Relaxed structures from a DFT study of the aqueous cleavage of the Sn-O bond of Sn(OH)3-OSn(OH)3 (a cluster model of SnO2) by H3PO4; 3 further explicit waters

They can include metastable forms and fragments. Learned potentials proposed many of the starting structures.

The reactants' complex (15 H, 14 O, 1 P and 2 Sn atoms, singlet), relaxed in B3LYP-D4 in a continuum of water:
32
pbc="F F F"
O 1.538 1.627 1.581
Sn -0.346 0.523 1.721
O -1.233 2.08 0.843
O 0.083 0.082 3.6
O 0.392 -0.555 0.115
Sn 0.787 0.287 -1.886
O 1.323 0.847 -3.748
O 0.719 -1.652 -2.415
O -1.042 1.125 -1.811
O -1.914 -2.254 -0.141
P -2.712 -2.122 -1.496
O -2.989 -0.592 -1.734
O -1.689 -2.637 -2.574
O -3.977 -2.888 -1.554
O 2.89 0.729 3.69
O -2.082 -0.546 1.728
O 2.271 1.197 -0.876
H 2.2 1.342 2.269
H -0.685 2.881 0.893
H 1.017 0.288 3.816
H 1.44 1.808 -3.813
H 1.128 -1.781 -3.288
H -2.196 0.049 -1.769
H 3.325 1.361 4.284
H -1.181 1.583 -0.947
H -0.749 -2.256 -2.512
H -0.145 -1.367 -0.01
H 3.517 -0.005 3.586
H -2.124 -1.595 0.621
H -2.25 -0.961 2.59
H 1.953 1.548 0.664
H 2.729 1.855 -1.425

The products' complex (15 H, 14 O, 1 P and 2 Sn atoms, singlet), relaxed in B3LYP-D4 in a continuum of water:
32
pbc="F F F"
O -0.283 1.494 1.528
Sn 1.603 1.146 0.894
O 3.123 2.052 1.789
O 1.652 -0.419 2.46
O 1.991 -0.265 -0.46
Sn -1.667 -1.182 -0.847
O 0.061 -2.12 -0.45
O -1.84 0.877 -0.386
O -2.444 -1.436 1.015
O -0.287 1.885 -2.323
P 0.03 0.6 -3.209
O -0.199 0.845 -4.653
O 1.541 0.247 -2.936
O -0.862 -0.538 -2.645
O -0.537 -1.69 2.891
O 1.436 2.542 -0.59
O -3.173 -2.072 -1.782
H -0.515 1.03 2.351
H 3.366 1.604 2.616
H 2.36 -1.076 2.35
H 0.008 -2.569 0.411
H -1.291 1.137 0.45
H -2.999 -2.232 1.058
H -1.444 1.42 -1.119
H 1.349 -1.023 -0.372
H 1.765 0.069 -1.952
H 0.779 -0.937 2.609
H -1.259 -1.574 2.212
H 0.446 2.185 -1.646
H 1.279 3.44 -0.258
H -3.065 -2.018 -2.746
H -0.924 -1.422 3.738

An intermediate (15 H, 14 O, 1 P and 2 Sn atoms, singlet), relaxed in B3LYP-D4 in a continuum of water:
32
pbc="F F F"
O -2.876 -1.752 1.058
Sn -2.225 0.122 1.171
O -2.076 1.279 -0.505
O -4.059 0.75 1.727
O -0.267 -0.507 0.541
Sn 1.534 0.516 0.137
O 3.031 1.829 -0.083
O 1.311 1.02 2.242
O 2.635 -1.146 0.487
O -1.093 0.221 -2.739
P 0.229 -0.64 -2.707
O 0.665 -0.947 -4.09
O -0.193 -1.923 -1.863
O 1.31 0.099 -1.876
O 1.792 -3.258 -0.929
O -1.181 0.784 2.767
O 0.295 2.304 -0.199
H -2.163 -2.384 0.871
H -2.866 1.822 -0.667
H -4.099 1.718 1.784
H 3.885 1.369 -0.055
H 1.687 1.883 2.486
H 2.7 -1.336 1.437
H -1.457 0.574 -1.871
H -0.359 -1.211 -0.138
H 0.592 -2.516 -1.576
H 2.473 -3.483 -1.581
H 2.178 -2.517 -0.381
H -1.684 1.392 3.333
H 0.333 1.008 2.548
H 0.615 2.858 -0.931
H -0.666 2.07 -0.397

An intermediate (15 H, 14 O, 1 P and 2 Sn atoms, singlet), relaxed in B3LYP-D4 in a continuum of water:
32
pbc="F F F"
O 2.418 1.209 1.896
Sn 0.326 0.786 2.384
O -0.049 2.57 1.558
O 0.85 0.346 4.238
O 0.591 -0.487 0.78
Sn 0.898 -0.011 -1.319
O 0.919 0.337 -3.29
O 1.687 -1.853 -1.589
O -0.281 1.775 -0.998
O -2.629 -1.199 0.594
P -2.633 -0.609 -0.878
O -2.664 0.896 -0.85
O -1.13 -0.966 -1.466
O -3.617 -1.368 -1.692
O -0.492 -3.261 -2.34
O -1.598 0.193 2.566
O 2.554 0.969 -0.637
H 2.567 1.191 0.873
H -0.95 2.871 1.766
H 1.805 0.467 4.379
H 0.431 1.147 -3.507
H 2.056 -2.204 -0.762
H -0.122 2.208 -0.11
H 0.443 -2.971 -2.176
H -1.277 1.525 -0.977
H -1.02 -1.92 -1.85
H 0.019 -1.27 0.868
H -0.574 -3.353 -3.303
H -2.215 -0.632 1.321
H -1.785 -0.237 3.417
H 2.747 2.062 2.228
H 2.723 1.791 -1.126

An intermediate (15 H, 14 O, 1 P and 2 Sn atoms, singlet), relaxed in B3LYP-D4 in a continuum of water:
32
pbc="F F F"
O -2.662 -2.078 0.726
Sn -2.095 -0.191 1.101
O -2.185 1.194 -0.429
O -3.91 0.326 1.851
O -0.193 -0.587 0.438
Sn 1.344 0.665 0.223
O 2.644 -1.035 0.543
O 1.22 0.991 2.371
O 2.944 1.85 0.261
O -1.093 0.549 -2.766
P 0.227 -0.326 -2.699
O 0.681 -0.661 -4.067
O -0.147 -1.632 -1.869
O 1.275 0.443 -1.845
O 2.071 -3.076 -0.927
O -1.217 0.406 2.839
O 0.056 2.427 -0.071
H -1.94 -2.573 0.307
H -3.032 1.668 -0.468
H -4.624 0.03 1.264
H 3.589 -0.819 0.45
H 1.499 1.869 2.681
H 3.229 2.068 -0.641
H -1.53 0.774 -1.888
H -0.255 -1.357 -0.878
H 1.303 -2.726 -1.428
H 2.751 -3.259 -1.595
H 2.461 -1.858 -0.039
H 0.253 0.832 2.685
H -1.812 0.895 3.431
H -0.9 2.129 -0.226
H 0.048 3.061 0.666
